Relaxed structures from a DFT study of Ge on S's site in free-standing monolayer 2H-MoS2

They can include metastable forms and reference structures, such as a clean host or a free molecule. Learned potentials proposed many of the starting structures, and made any amorphous part.

A slab (GeMo81S161, charge -2), relaxed in r2SCAN+rVV10:
243
Lattice="28.5506 0 0 -14.2753 24.7256 0 0 0 19" pbc="T T F"
S 0 1.832 7.79
S 3.19 1.813 7.781
S 6.353 1.823 7.808
S 9.521 1.827 7.822
S 12.691 1.828 7.829
S 15.86 1.828 7.829
S 19.029 1.825 7.823
S 22.196 1.823 7.804
S 25.362 1.813 7.778
S -1.579 4.604 7.778
S 1.578 4.602 7.781
S 4.755 4.577 7.804
S 7.929 4.574 7.819
S 11.103 4.576 7.828
S 14.275 4.576 7.831
S 17.448 4.576 7.828
S 20.619 4.575 7.817
S 23.794 4.578 7.8
S -3.17 7.339 7.804
S 0 7.345 7.799
S 3.169 7.338 7.807
S 6.34 7.328 7.819
S 9.515 7.325 7.827
S 12.688 7.325 7.832
S 15.862 7.325 7.832
S 19.036 7.325 7.828
S 22.209 7.328 7.817
S -4.755 10.081 7.822
S -1.585 10.089 7.816
S 1.585 10.088 7.817
S 4.755 10.08 7.823
S 7.928 10.075 7.828
S 11.101 10.073 7.832
S 14.275 10.073 7.833
S 17.449 10.073 7.832
S 20.623 10.075 7.828
S -6.342 12.824 7.829
S -3.171 12.829 7.827
S 0 12.831 7.826
S 3.171 12.829 7.827
S 6.342 12.824 7.829
S 9.515 12.822 7.831
S 12.688 12.822 7.832
S 15.862 12.822 7.832
S 19.036 12.822 7.831
S -7.927 15.569 7.829
S -4.755 15.57 7.83
S -1.585 15.572 7.831
S 1.585 15.572 7.831
S 4.755 15.57 7.83
S 7.927 15.569 7.829
S 11.1 15.57 7.828
S 14.275 15.571 7.827
S 17.45 15.57 7.828
S -9.511 18.314 7.822
S -6.337 18.312 7.827
S -3.168 18.314 7.831
S 0 18.315 7.832
S 3.168 18.314 7.831
S 6.337 18.312 7.827
S 9.511 18.314 7.822
S 12.686 18.318 7.818
S 15.865 18.318 7.818
S -11.091 21.06 7.807
S -7.917 21.056 7.817
S -4.749 21.057 7.826
S -1.583 21.059 7.831
S 1.583 21.059 7.831
S 4.749 21.057 7.826
S 7.917 21.056 7.817
S 11.091 21.059 7.806
S 14.276 21.066 7.803
S -12.665 23.806 7.782
S -9.5 23.801 7.802
S -6.333 23.802 7.818
S -3.166 23.805 7.827
S 0 23.806 7.83
S 3.166 23.805 7.827
S 6.332 23.801 7.817
S 9.501 23.8 7.799
S 12.665 23.805 7.779
Mo 1.591 2.749 9.313
Mo 4.759 2.738 9.35
Mo 23.791 2.738 9.345
Mo -1.591 2.752 9.311
Mo -3.165 5.5 9.345
Mo -0.001 5.509 9.346
Mo 3.163 5.5 9.349
Mo -12.68 21.983 9.348
Mo 12.681 21.983 9.348
Mo -11.09 24.719 9.349
Mo 11.092 24.719 9.346
Mo 14.274 24.721 9.313
Mo 7.93 2.74 9.372
Mo 11.103 2.743 9.382
Mo 14.275 2.744 9.386
Mo 17.448 2.743 9.382
Mo 20.62 2.74 9.37
Mo 6.337 5.491 9.367
Mo 9.513 5.491 9.379
Mo 12.688 5.492 9.385
Mo 15.863 5.492 9.385
Mo 19.038 5.49 9.379
Mo 22.212 5.491 9.364
Mo -4.753 8.245 9.37
Mo 4.752 8.245 9.372
Mo 7.925 8.241 9.379
Mo 11.1 8.24 9.385
Mo 14.275 8.241 9.387
Mo 17.451 8.24 9.385
Mo 20.626 8.241 9.379
Mo -1.584 8.254 9.362
Mo 1.583 8.254 9.363
Mo -6.341 10.991 9.382
Mo -3.169 10.997 9.378
Mo 0 10.999 9.376
Mo 3.169 10.997 9.378
Mo 6.341 10.991 9.382
Mo 9.514 10.989 9.385
Mo 12.688 10.99 9.387
Mo 15.863 10.99 9.387
Mo 19.037 10.989 9.385
Mo -7.928 13.738 9.386
Mo -4.756 13.74 9.385
Mo -1.585 13.742 9.384
Mo 1.585 13.742 9.384
Mo 4.756 13.74 9.385
Mo 7.928 13.738 9.386
Mo 11.101 13.739 9.385
Mo 14.275 13.74 9.385
Mo 17.449 13.739 9.385
Mo -9.513 16.486 9.382
Mo -6.341 16.484 9.385
Mo -3.17 16.485 9.387
Mo 0 16.486 9.388
Mo 3.17 16.485 9.387
Mo 6.341 16.484 9.385
Mo 9.513 16.486 9.382
Mo 12.688 16.489 9.379
Mo 15.863 16.489 9.379
Mo -11.097 19.235 9.371
Mo -7.924 19.229 9.378
Mo -4.753 19.229 9.384
Mo -1.584 19.23 9.388
Mo 1.584 19.23 9.388
Mo 4.753 19.229 9.384
Mo 7.924 19.229 9.378
Mo 11.097 19.235 9.371
Mo 14.275 19.239 9.366
Mo -9.505 21.975 9.365
Mo -6.336 21.973 9.377
Mo -3.168 21.975 9.384
Mo 0 21.975 9.387
Mo 3.168 21.975 9.384
Mo 6.336 21.973 9.376
Mo 9.505 21.975 9.363
Mo -7.922 24.717 9.365
Mo -4.754 24.721 9.378
Mo -1.585 24.722 9.385
Mo 1.585 24.722 9.385
Mo 4.754 24.719 9.379
Mo 7.922 24.717 9.362
S 3.137 1.829 10.898
S 6.332 1.824 10.919
S 9.511 1.828 10.932
S 12.687 1.829 10.94
S 15.863 1.829 10.94
S 19.04 1.826 10.933
S 22.22 1.825 10.916
S 25.413 1.83 10.893
S -1.568 4.552 10.894
S 1.565 4.55 10.895
S 4.737 4.568 10.906
S 7.917 4.572 10.927
S 11.097 4.575 10.937
S 14.275 4.576 10.94
S 17.454 4.575 10.937
S 20.633 4.572 10.925
S 23.812 4.567 10.902
S -3.16 7.318 10.916
S -0.001 7.325 10.913
S 3.159 7.318 10.918
S 6.332 7.318 10.927
S 9.509 7.321 10.936
S 12.686 7.324 10.94
S 15.864 7.324 10.94
S 19.042 7.321 10.935
S 22.218 7.318 10.925
S -4.751 10.071 10.932
S -1.583 10.074 10.929
S 1.583 10.074 10.929
S 4.751 10.071 10.933
S 7.924 10.07 10.937
S 11.099 10.072 10.94
S 14.275 10.073 10.942
S 17.451 10.072 10.94
S 20.626 10.07 10.937
S -6.341 12.82 10.94
S -3.17 12.822 10.939
S 0 12.823 10.939
S 3.17 12.822 10.939
S 6.341 12.82 10.94
S 9.515 12.822 10.94
S 12.688 12.824 10.94
S 15.862 12.824 10.94
S 19.036 12.822 10.94
S -7.929 15.571 10.94
S -4.757 15.569 10.942
S -1.585 15.569 10.943
S 1.585 15.569 10.943
S 4.757 15.569 10.942
S 7.929 15.571 10.94
S 11.103 15.575 10.937
S 14.275 15.578 10.936
S 17.448 15.575 10.937
S -9.517 18.322 10.932
S -6.343 18.317 10.939
S -3.171 18.315 10.943
S 0 18.315 10.945
S 3.171 18.315 10.943
S 6.342 18.317 10.939
S 9.517 18.322 10.932
S 12.69 18.33 10.926
S 15.86 18.33 10.926
S -11.104 21.078 10.918
S -7.928 21.064 10.93
S -4.756 21.061 10.938
S -1.585 21.061 10.943
S 1.585 21.061 10.943
S 4.756 21.061 10.938
S 7.929 21.065 10.929
S 11.103 21.078 10.917
S 14.275 21.087 10.905
S -12.705 23.842 10.896
S -9.518 23.81 10.916
S -6.345 23.807 10.93
S -3.173 23.807 10.939
S 0 23.808 10.942
S 3.173 23.807 10.939
S 6.346 23.807 10.929
S 9.518 23.811 10.912
S 12.704 23.842 10.896
Ge -0.002 1.833 11.222
